Relaxed crystal structures

Na2(BF4)(BH4) (P3m1), relaxed in r2SCAN:
{"group": "P3m1", "cell": {"a": 5.041, "c": 6.49}, "sites": [["Na", "1c", "2/3", "1/3", 0], ["Na", "1b", "1/3", "2/3", 0.6432], ["B", "1b", "1/3", "2/3", 0.0989], ["B", "1c", "2/3", "1/3", 0.5881], ["F", "1b", "1/3", "2/3", 0.3104], ["F", "3d", 0.1835, 0.8165, 0.0203], ["H", "1c", "2/3", "1/3", 0.4011], ["H", "3d", 0.7989, 0.2011, 0.653]]}

NaCaHF2 (R-3m), relaxed in r2SCAN:
{"group": "R-3m", "cell": {"a": 3.842, "c": 34.166}, "sites": [["Na", "6c", 0, 0, 0.368], ["Ca", "6c", 0, 0, 0.2124], ["H", "6c", 0, 0, 0.2958], ["F", "6c", 0, 0, 0.1441], ["F", "6c", 0, 0, 0.4325]]}
